Relaxed crystal structures

Ca5Al2 (Ibam), relaxed in r2SCAN:
{"group": "Ibam", "cell": {"a": 7.873, "b": 15.948, "c": 7.136}, "sites": [["Ca", "4a", 0, 0, 0.25], ["Ca", "8g", 0, 0.2328, 0.25], ["Ca", "8j", 0.149, 0.4176, 0], ["Al", "8j", 0.2462, 0.6227, 0]]}

CaScAl (I4/mmm), relaxed in r2SCAN:
{"group": "I4/mmm", "cell": {"a": 4.535, "c": 16.16}, "sites": [["Ca", "4e", 0, 0, 0.3264], ["Sc", "4c", 0, 0.5, 0], ["Al", "4e", 0, 0, 0.1162]]}

Ca3Y3Al2 (Im-3m), relaxed in r2SCAN:
{"group": "Im-3m", "cell": {"a": 9.77}, "sites": [["Ca", "12d", 0.25, 0, 0.5], ["Y", "12e", 0.2472, 0, 0], ["Al", "8c", 0.25, 0.25, 0.25]]}

Ca3Al (Pm-3m), relaxed in r2SCAN:
{"group": "Pm-3m", "cell": {"a": 5.034}, "sites": [["Ca", "3c", 0, 0.5, 0.5], ["Al", "1a", 0, 0, 0]]}

Ca7Ti6Al5 (P-4m2), relaxed in r2SCAN:
{"group": "P-4m2", "cell": {"a": 4.008, "c": 60.818}, "sites": [["Ti", "2g", 0, 0.5, 0.0001], ["Al", "2e", 0, 0, 0.034], ["Ti", "2f", 0.5, 0.5, 0.034], ["Ti", "2g", 0, 0.5, 0.0669], ["Ti", "2g", 0, 0.5, 0.9328], ["Al", "2e", 0, 0, 0.1004], ["Al", "2f", 0.5, 0.5, 0.1001], ["Ti", "2g", 0, 0.5, 0.1336], ["Ti", "2g", 0, 0.5, 0.8675], ["Al", "2e", 0, 0, 0.1656], ["Al", "2f", 0.5, 0.5, 0.1656], ["Ca", "2g", 0, 0.5, 0.2071], ["Ca", "2g", 0, 0.5, 0.7452], ["Ca", "2g", 0, 0.5, 0.2996], ["Ca", "2g", 0, 0.5, 0.6559], ["Ca", "2g", 0, 0.5, 0.3887], ["Ca", "2g", 0, 0.5, 0.5668], ["Ca", "2g", 0, 0.5, 0.4777]]}

Ca8Al3 (C2/m), relaxed in r2SCAN:
{"group": "C2/m", "cell": {"a": 9.469, "b": 16.588, "c": 9.469, "beta": 108.43}, "sites": [["Ca", "4i", 0.1081, 0, 0.3936], ["Ca", "4i", 0.3322, 0, 0.8359], ["Ca", "8j", 0.1035, 0.1765, 0.8507], ["Ca", "8j", 0.1473, 0.3265, 0.3928], ["Ca", "8j", 0.2042, 0.3905, 0.7969], ["Al", "2a", 0, 0, 0], ["Al", "2d", 0, 0.5, 0.5], ["Al", "4g", 0, 0.3338, 0], ["Al", "4h", 0, 0.1677, 0.5]]}

Ca8Al3 (P-1), relaxed in r2SCAN:
{"group": "P-1", "cell": {"a": 9.54, "b": 9.463, "c": 9.608, "alpha": 100.95, "beta": 99.04, "gamma": 119.75}, "sites": [["Al", "1a", 0, 0, 0], ["Al", "1h", 0.5, 0.5, 0.5], ["Al", "2i", 0.3378, 0.6734, 0.0002], ["Al", "2i", 0.8403, 0.1762, 0.5262], ["Ca", "2i", 0.9388, 0.5378, 0.8294], ["Ca", "2i", 0.7102, 0.0439, 0.7969], ["Ca", "2i", 0.152, 0.2742, 0.8004], ["Ca", "2i", 0.5994, 0.6206, 0.851], ["Ca", "2i", 0.298, 0.967, 0.8506], ["Ca", "2i", 0.2313, 0.5795, 0.6063], ["Ca", "2i", 0.878, 0.8323, 0.6099], ["Ca", "2i", 0.4974, 0.2018, 0.6107]]}

Ca43Sc6Al17 (P1), relaxed in r2SCAN:
{"group": "P1", "cell": {"a": 9.459, "b": 9.371, "c": 28.571, "alpha": 100.86, "beta": 99.32, "gamma": 119.88}, "sites": [["Sc", "1a", 0.574, 0.597, 0.2777], ["Sc", "1a", 0.2225, 0.5506, 0.1996], ["Sc", "1a", 0.4497, 0.1832, 0.2044], ["Sc", "1a", 0.1204, 0.1545, 0.1318], ["Sc", "1a", 0.1775, 0.272, 0.252], ["Sc", "1a", 0.477, 0.4711, 0.1683], ["Al", "1a", -0.0036, -0.0126, -0.0003], ["Al", "1a", -0.0296, -0.0275, 0.324], ["Al", "1a", -0.0189, -0.0277, 0.66], ["Al", "1a", 0.4777, 0.4692, 0.4914], ["Al", "1a", 0.4859, 0.4776, 0.829], ["Al", "1a", 0.3315, 0.659, -0.0015], ["Al", "1a", 0.314, 0.6299, 0.3179], ["Al", "1a", 0.3198, 0.6471, 0.66], ["Al", "1a", 0.6581, 0.3039, -0.0011], ["Al", "1a", 0.6238, 0.3054, 0.3179], ["Al", "1a", 0.6419, 0.2979, 0.6601], ["Al", "1a", 0.8716, 0.1725, 0.1733], ["Al", "1a", 0.8146, 0.1427, 0.5003], ["Al", "1a", 0.8267, 0.1527, 0.838], ["Al", "1a", 0.1712, 0.8016, 0.1574], ["Al", "1a", 0.1309, 0.7882, 0.4815], ["Al", "1a", 0.1467, 0.8021, 0.8198], ["Ca", "1a", 0.8969, 0.5076, 0.2611], ["Ca", "1a", 0.9166, 0.5072, 0.6021], ["Ca", "1a", 0.9327, 0.5159, 0.9436], ["Ca", "1a", 0.0665, 0.434, 0.0601], ["Ca", "1a", 0.0264, 0.4232, 0.3747], ["Ca", "1a", 0.0444, 0.4376, 0.7177], ["Ca", "1a", 0.6759, 0.0064, 0.2535], ["Ca", "1a", 0.6847, 0.0089, 0.5915], ["Ca", "1a", 0.6943, 0.0166, 0.9282], ["Ca", "1a", 0.3009, 0.9745, 0.0709], ["Ca", "1a", 0.2547, 0.9137, 0.3915], ["Ca", "1a", 0.277, 0.9351, 0.7289], ["Ca", "1a", 0.1308, 0.2451, 0.593], ["Ca", "1a", 0.1393, 0.254, 0.9301], ["Ca", "1a", 0.8553, 0.7116, 0.0652], ["Ca", "1a", 0.8129, 0.6963, 0.3908], ["Ca", "1a", 0.8304, 0.7005, 0.7275], ["Ca", "1a", 0.5783, 0.5889, 0.6095], ["Ca", "1a", 0.5903, 0.5981, 0.9476], ["Ca", "1a", 0.3971, 0.3676, 0.0446], ["Ca", "1a", 0.3628, 0.3402, 0.3716], ["Ca", "1a", 0.3825, 0.3543, 0.7105], ["Ca", "1a", 0.2765, 0.9379, 0.2766], ["Ca", "1a", 0.2755, 0.9364, 0.6095], ["Ca", "1a", 0.2887, 0.945, 0.9484], ["Ca", "1a", 0.7057, 0.0096, 0.0467], ["Ca", "1a", 0.6747, 0, 0.3738], ["Ca", "1a", 0.6866, 0.0088, 0.7106], ["Ca", "1a", 0.2049, 0.5457, 0.5257], ["Ca", "1a", 0.217, 0.5572, 0.8646], ["Ca", "1a", 0.7633, 0.394, 0.1276], ["Ca", "1a", 0.743, 0.3884, 0.4549], ["Ca", "1a", 0.7557, 0.3985, 0.7941], ["Ca", "1a", 0.8874, 0.8384, 0.1997], ["Ca", "1a", 0.8545, 0.802, 0.5283], ["Ca", "1a", 0.8677, 0.8098, 0.8667], ["Ca", "1a", 0.0971, 0.1378, 0.4546], ["Ca", "1a", 0.108, 0.1434, 0.7926], ["Ca", "1a", 0.4736, 0.1675, 0.5275], ["Ca", "1a", 0.4861, 0.1803, 0.8669], ["Ca", "1a", 0.492, 0.7902, 0.1255], ["Ca", "1a", 0.4752, 0.7633, 0.4541], ["Ca", "1a", 0.4884, 0.7749, 0.7916]]}

Ca46Sc3Al17 (P1), relaxed in r2SCAN:
{"group": "P1", "cell": {"a": 9.513, "b": 9.464, "c": 28.692, "alpha": 100.96, "beta": 98.94, "gamma": 119.79}, "sites": [["Sc", "1a", 0.497, 0.5174, 0.1669], ["Sc", "1a", 0.247, 0.5972, 0.2036], ["Sc", "1a", 0.4885, 0.7929, 0.1305], ["Al", "1a", -0.0038, -0.0069, 0.0004], ["Al", "1a", 0.0017, 0.0065, 0.3332], ["Al", "1a", -0.0002, -0.0002, 0.6665], ["Al", "1a", 0.5013, 0.4995, 0.4992], ["Al", "1a", 0.4969, 0.4987, 0.8334], ["Al", "1a", 0.3392, 0.6699, 0.0044], ["Al", "1a", 0.3317, 0.6818, 0.3273], ["Al", "1a", 0.3383, 0.6743, 0.6667], ["Al", "1a", 0.6667, 0.3248, 0.0025], ["Al", "1a", 0.6623, 0.3223, 0.3319], ["Al", "1a", 0.6621, 0.3265, 0.6667], ["Al", "1a", 0.809, 0.1418, 0.1714], ["Al", "1a", 0.8382, 0.1754, 0.5082], ["Al", "1a", 0.8383, 0.1758, 0.8422], ["Al", "1a", 0.1667, 0.8066, 0.1592], ["Al", "1a", 0.1637, 0.8255, 0.4911], ["Al", "1a", 0.1605, 0.825, 0.8253], ["Ca", "1a", 0.9295, 0.5386, 0.2707], ["Ca", "1a", 0.9391, 0.5381, 0.6096], ["Ca", "1a", 0.9427, 0.541, 0.948], ["Ca", "1a", 0.0773, 0.465, 0.0634], ["Ca", "1a", 0.0601, 0.4614, 0.3858], ["Ca", "1a", 0.0616, 0.4638, 0.7241], ["Ca", "1a", 0.6791, 0.0039, 0.2608], ["Ca", "1a", 0.7071, 0.0413, 0.5983], ["Ca", "1a", 0.71, 0.0438, 0.9332], ["Ca", "1a", 0.2934, 0.9618, 0.0708], ["Ca", "1a", 0.2987, 0.9653, 0.4022], ["Ca", "1a", 0.2927, 0.9591, 0.7351], ["Ca", "1a", 0.1452, 0.2865, 0.2628], ["Ca", "1a", 0.1505, 0.2746, 0.5997], ["Ca", "1a", 0.1457, 0.2711, 0.9327], ["Ca", "1a", 0.8359, 0.7241, 0.0705], ["Ca", "1a", 0.8581, 0.7267, 0.3989], ["Ca", "1a", 0.8481, 0.726, 0.7335], ["Ca", "1a", 0.5936, 0.6117, 0.2863], ["Ca", "1a", 0.5995, 0.621, 0.6166], ["Ca", "1a", 0.5995, 0.6195, 0.9506], ["Ca", "1a", 0.3989, 0.3803, 0.0461], ["Ca", "1a", 0.3998, 0.3775, 0.3813], ["Ca", "1a", 0.4, 0.3797, 0.7164], ["Ca", "1a", 0.2922, 0.9675, 0.2842], ["Ca", "1a", 0.2971, 0.9667, 0.6167], ["Ca", "1a", 0.2967, 0.9676, 0.951], ["Ca", "1a", 0.6925, 0.0235, 0.0497], ["Ca", "1a", 0.706, 0.0363, 0.3825], ["Ca", "1a", 0.7027, 0.0339, 0.7167], ["Ca", "1a", 0.2316, 0.5788, 0.5341], ["Ca", "1a", 0.2296, 0.5796, 0.8696], ["Ca", "1a", 0.7818, 0.4177, 0.1321], ["Ca", "1a", 0.7717, 0.4222, 0.4638], ["Ca", "1a", 0.7686, 0.4217, 0.7991], ["Ca", "1a", 0.8872, 0.8439, 0.2031], ["Ca", "1a", 0.8781, 0.8328, 0.5357], ["Ca", "1a", 0.8764, 0.829, 0.871], ["Ca", "1a", 0.1098, 0.1702, 0.1299], ["Ca", "1a", 0.1222, 0.1701, 0.4623], ["Ca", "1a", 0.1218, 0.1678, 0.797], ["Ca", "1a", 0.4937, 0.1903, 0.2046], ["Ca", "1a", 0.499, 0.2039, 0.5369], ["Ca", "1a", 0.4988, 0.2037, 0.8714], ["Ca", "1a", 0.503, 0.7958, 0.4615], ["Ca", "1a", 0.5022, 0.7981, 0.7972]]}

Ca48HfAl17 (P-1), relaxed in r2SCAN:
{"group": "P-1", "cell": {"a": 9.579, "b": 9.489, "c": 28.878, "alpha": 101.02, "beta": 98.95, "gamma": 119.82}, "sites": [["Hf", "1h", 0.5, 0.5, 0.5], ["Al", "1a", 0, 0, 0], ["Al", "2i", -0.0023, -0.0019, 0.3321], ["Al", "2i", 0.4996, 0.5006, 0.1661], ["Al", "2i", 0.3373, 0.6734, 0], ["Al", "2i", 0.3355, 0.6764, 0.3317], ["Al", "2i", 0.3344, 0.6756, 0.6677], ["Al", "2i", 0.8392, 0.1752, 0.174], ["Al", "2i", 0.8389, 0.1772, 0.5098], ["Al", "2i", 0.8407, 0.1758, 0.8425], ["Ca", "2i", 0.9395, 0.5401, 0.2768], ["Ca", "2i", 0.9301, 0.5365, 0.6092], ["Ca", "2i", 0.9392, 0.5382, 0.9432], ["Ca", "2i", 0.7093, 0.0436, 0.264], ["Ca", "2i", 0.7057, 0.0305, 0.5982], ["Ca", "2i", 0.7107, 0.0446, 0.9324], ["Ca", "2i", 0.1469, 0.2748, 0.2652], ["Ca", "2i", 0.1532, 0.2802, 0.6001], ["Ca", "2i", 0.1515, 0.2741, 0.9335], ["Ca", "2i", 0.599, 0.6222, 0.2828], ["Ca", "2i", 0.5996, 0.6207, 0.6214], ["Ca", "2i", 0.5991, 0.6209, 0.9505], ["Ca", "2i", 0.2979, 0.9665, 0.2825], ["Ca", "2i", 0.2989, 0.969, 0.619], ["Ca", "2i", 0.2985, 0.9673, 0.9504], ["Ca", "2i", 0.2313, 0.5805, 0.2014], ["Ca", "2i", 0.2254, 0.5821, 0.5369], ["Ca", "2i", 0.2323, 0.5796, 0.8691], ["Ca", "2i", 0.8773, 0.8316, 0.2028], ["Ca", "2i", 0.8893, 0.8402, 0.5372], ["Ca", "2i", 0.8775, 0.8318, 0.8706], ["Ca", "2i", 0.4972, 0.2034, 0.2033], ["Ca", "2i", 0.4977, 0.1945, 0.5388], ["Ca", "2i", 0.4981, 0.2028, 0.8709]]}

Ca47Sc2Al17 (P1), relaxed in r2SCAN:
{"group": "P1", "cell": {"a": 9.495, "b": 9.496, "c": 28.889, "alpha": 100.44, "beta": 100, "gamma": 119.42}, "sites": [["Sc", "1a", 0.513, 0.5145, 0.1712], ["Sc", "1a", 0.5135, 0.7855, 0.1253], ["Al", "1a", 1.0059, 0.9874, -0.0014], ["Al", "1a", -0.0045, 0.0028, 0.3345], ["Al", "1a", -0.0023, 0.0039, 0.667], ["Al", "1a", 0.4872, 0.5049, 0.5003], ["Al", "1a", 0.4995, 0.4983, 0.8329], ["Al", "1a", 0.3499, 0.6638, 0.0037], ["Al", "1a", 0.327, 0.6731, 0.3335], ["Al", "1a", 0.3347, 0.676, 0.667], ["Al", "1a", 0.671, 0.3219, -0.0002], ["Al", "1a", 0.6645, 0.3238, 0.334], ["Al", "1a", 0.659, 0.3318, 0.6666], ["Al", "1a", 0.8191, 0.1341, 0.1641], ["Al", "1a", 0.8317, 0.186, 0.509], ["Al", "1a", 0.841, 0.1744, 0.8414], ["Al", "1a", 0.176, 0.8085, 0.1565], ["Al", "1a", 0.1476, 0.8347, 0.492], ["Al", "1a", 0.1639, 0.8251, 0.8248], ["Ca", "1a", 0.1632, 0.5321, 0.2037], ["Ca", "1a", 0.8836, 0.6084, 0.2798], ["Ca", "1a", 0.9348, 0.5431, 0.6099], ["Ca", "1a", 0.9509, 0.5375, 0.947], ["Ca", "1a", 0.0827, 0.4631, 0.0629], ["Ca", "1a", 0.0601, 0.5139, 0.4008], ["Ca", "1a", 0.0599, 0.466, 0.724], ["Ca", "1a", 0.6054, -0.1523, 0.2617], ["Ca", "1a", 0.7114, 0.0551, 0.6001], ["Ca", "1a", 0.7214, 0.0461, 0.9325], ["Ca", "1a", 0.3039, 0.9488, 0.069], ["Ca", "1a", 0.2786, 0.9607, 0.4019], ["Ca", "1a", 0.2887, 0.9575, 0.7347], ["Ca", "1a", -0.0328, 0.2683, 0.2831], ["Ca", "1a", 0.1509, 0.2789, 0.5996], ["Ca", "1a", 0.1568, 0.2685, 0.9314], ["Ca", "1a", 0.8426, 0.7182, 0.0687], ["Ca", "1a", 0.7928, 0.7221, 0.3918], ["Ca", "1a", 0.8458, 0.7285, 0.7341], ["Ca", "1a", 0.4105, 0.4088, 0.2707], ["Ca", "1a", 0.5974, 0.6292, 0.6173], ["Ca", "1a", 0.6068, 0.617, 0.9496], ["Ca", "1a", 0.4026, 0.373, 0.0464], ["Ca", "1a", 0.3595, 0.3681, 0.3834], ["Ca", "1a", 0.3984, 0.3812, 0.7165], ["Ca", "1a", 0.2996, 0.9705, 0.2848], ["Ca", "1a", 0.2933, 0.9727, 0.6173], ["Ca", "1a", 0.3051, 0.965, 0.9503], ["Ca", "1a", 0.7072, 0.0217, 0.0478], ["Ca", "1a", 0.7055, 0.0615, 0.3831], ["Ca", "1a", 0.6996, 0.0359, 0.7167], ["Ca", "1a", 0.2252, 0.588, 0.5365], ["Ca", "1a", 0.2338, 0.5784, 0.869], ["Ca", "1a", 0.7669, 0.4088, 0.1265], ["Ca", "1a", 0.7516, 0.4285, 0.4644], ["Ca", "1a", 0.7703, 0.4218, 0.7986], ["Ca", "1a", 0.9213, 0.8896, 0.2012], ["Ca", "1a", 0.8693, 0.8369, 0.5367], ["Ca", "1a", 0.8815, 0.8272, 0.8708], ["Ca", "1a", 0.1311, 0.1525, 0.1295], ["Ca", "1a", 0.1077, 0.1663, 0.4639], ["Ca", "1a", 0.1227, 0.1689, 0.7962], ["Ca", "1a", 0.5376, 0.1559, 0.203], ["Ca", "1a", 0.4906, 0.2092, 0.5376], ["Ca", "1a", 0.5035, 0.2025, 0.8706], ["Ca", "1a", 0.5018, 0.8092, 0.4636], ["Ca", "1a", 0.5035, 0.7983, 0.7969]]}

Ca8Al3 (P1), relaxed in r2SCAN:
{"group": "P1", "cell": {"a": 9.513, "b": 9.49, "c": 28.813, "alpha": 100.32, "beta": 99.65, "gamma": 119.76}, "sites": [["Al", "1a", 0.513, 0.5145, 0.1712], ["Ca", "1a", 0.4903, 0.7884, 0.1257], ["Al", "1a", 0.9973, 1.012, -0.0043], ["Al", "1a", -0.0081, 0.0166, 0.3293], ["Al", "1a", -0.0134, 0.0195, 0.6625], ["Al", "1a", 0.4791, 0.5212, 0.4958], ["Al", "1a", 0.4894, 0.5139, 0.829], ["Al", "1a", 0.3293, 0.6787, -0.0041], ["Al", "1a", 0.3263, 0.6849, 0.3292], ["Al", "1a", 0.3238, 0.692, 0.6623], ["Al", "1a", 0.6531, 0.3392, -0.0045], ["Al", "1a", 0.6538, 0.3395, 0.3286], ["Al", "1a", 0.6478, 0.346, 0.6622], ["Al", "1a", 0.8297, 0.169, 0.1624], ["Al", "1a", 0.8242, 0.2037, 0.5046], ["Al", "1a", 0.8295, 0.1905, 0.8378], ["Al", "1a", 0.159, 0.8287, 0.1536], ["Al", "1a", 0.1377, 0.8494, 0.4869], ["Al", "1a", 0.1493, 0.8376, 0.8203], ["Ca", "1a", 0.1614, 0.5518, 0.1988], ["Ca", "1a", 0.8641, 0.6175, 0.2717], ["Ca", "1a", 0.9237, 0.5579, 0.6051], ["Ca", "1a", 0.9312, 0.5485, 0.9386], ["Ca", "1a", 0.0482, 0.4684, 0.0525], ["Ca", "1a", 0.0526, 0.5324, 0.3957], ["Ca", "1a", 0.0484, 0.4807, 0.7191], ["Ca", "1a", 0.6008, -0.1647, 0.2615], ["Ca", "1a", 0.699, 0.0685, 0.5954], ["Ca", "1a", 0.7044, 0.0588, 0.9285], ["Ca", "1a", 0.2887, 0.9618, 0.0637], ["Ca", "1a", 0.2723, 0.9761, 0.3969], ["Ca", "1a", 0.2773, 0.9726, 0.7301], ["Ca", "1a", -0.0504, 0.2799, 0.2791], ["Ca", "1a", 0.1397, 0.295, 0.5955], ["Ca", "1a", 0.1462, 0.2852, 0.9286], ["Ca", "1a", 0.8456, 0.7409, 0.0622], ["Ca", "1a", 0.7816, 0.7362, 0.3858], ["Ca", "1a", 0.8346, 0.7428, 0.7291], ["Ca", "1a", 0.379, 0.3952, 0.2626], ["Ca", "1a", 0.5864, 0.6435, 0.6127], ["Ca", "1a", 0.5918, 0.6316, 0.9459], ["Ca", "1a", 0.3935, 0.3877, 0.0455], ["Ca", "1a", 0.3517, 0.3839, 0.3789], ["Ca", "1a", 0.3871, 0.3965, 0.7122], ["Ca", "1a", 0.2943, 0.9751, 0.2794], ["Ca", "1a", 0.282, 0.9878, 0.6125], ["Ca", "1a", 0.2896, 0.9783, 0.946], ["Ca", "1a", 0.6962, 0.0391, 0.0455], ["Ca", "1a", 0.7002, 0.0809, 0.3789], ["Ca", "1a", 0.6887, 0.0506, 0.7123], ["Ca", "1a", 0.215, 0.6027, 0.5315], ["Ca", "1a", 0.2219, 0.5925, 0.8646], ["Ca", "1a", 0.7567, 0.4339, 0.1265], ["Ca", "1a", 0.7438, 0.4462, 0.4598], ["Ca", "1a", 0.7578, 0.4362, 0.7937], ["Ca", "1a", 0.9106, 0.9062, 0.1982], ["Ca", "1a", 0.8602, 0.8534, 0.532], ["Ca", "1a", 0.8685, 0.8455, 0.8658], ["Ca", "1a", 0.1359, 0.1843, 0.1259], ["Ca", "1a", 0.0995, 0.1802, 0.4595], ["Ca", "1a", 0.1103, 0.1834, 0.7919], ["Ca", "1a", 0.5325, 0.1725, 0.1993], ["Ca", "1a", 0.481, 0.2241, 0.5327], ["Ca", "1a", 0.4874, 0.215, 0.8656], ["Ca", "1a", 0.4946, 0.8253, 0.4588], ["Ca", "1a", 0.4914, 0.8135, 0.7925]]}
